Relaxed structures: Cc Cu2GeSe3(010) on R-3 TiNb3O6(10-11)

1 cell of Cu2GeSe3(010) on 1 of TiNb3O6(10-11), with [100] along [1-10-1]; the film is strained by +0.6% and −3.8% in the plane and +1.8% along its normal. The learned potential PET-MAD placed the film on the substrate, for up to three pairs of terminations. DFT then relaxed up to 6 Å on each side of the interface, with the rest of the substrate held and the rest of the film rigid, and the same atoms of each slab alone.

The strained slab of Cc Cu2GeSe3(010) alone (16 Cu, 8 Ge and 24 Se atoms), relaxed in r2SCAN+rVV10:
48
Lattice="6.6211 0 0 1.9035 6.3415 0 0 0 35.84" pbc="T T F"
Se 4.557 1.869 6.622
Se 2.242 5.098 6.745
Ge 6.883 6.085 7.473
Cu 2.679 2.93 7.555
Cu 5.471 2.486 8.738
Se 5.466 4.916 8.923
Cu 3.215 5.725 8.85
Se 1.161 1.785 8.954
Se 4.566 1.872 10.891
Ge 2.29 2.492 10.887
Se 2.109 4.962 10.898
Cu 6.454 5.823 10.901
Se 1.128 1.789 12.922
Se 5.516 5.028 12.935
Cu 5.477 2.652 12.954
Ge 3.251 5.669 12.964
Se 4.482 1.783 14.929
Cu 2.253 2.598 14.87
Se 2.123 4.957 14.909
Cu 6.512 5.763 14.968
Se 1.255 1.859 16.902
Ge 5.61 2.498 16.873
Se 5.385 4.961 16.916
Cu 3.117 5.825 16.887
Se 4.438 1.789 18.919
Se 2.206 5.028 18.931
Cu 2.167 2.652 18.95
Ge 6.561 5.669 18.96
Se 1.171 1.783 20.925
Cu 5.563 2.598 20.866
Se 5.433 4.957 20.905
Cu 3.201 5.763 20.965
Se 4.565 1.859 22.898
Ge 2.299 2.498 22.87
Se 2.075 4.961 22.912
Cu 6.428 5.825 22.884
Se 1.152 1.795 24.928
Cu 5.495 2.66 24.929
Se 5.499 5.044 24.932
Ge 3.224 5.664 24.961
Se 4.499 1.779 26.916
Se 2.087 4.97 26.89
Cu 2.224 2.559 26.98
Cu 6.378 5.695 27.073
Cu 3.655 6.082 28.259
Ge 5.904 2.881 28.415
Se 1.268 1.91 29.101
Se 5.536 5.018 29.22
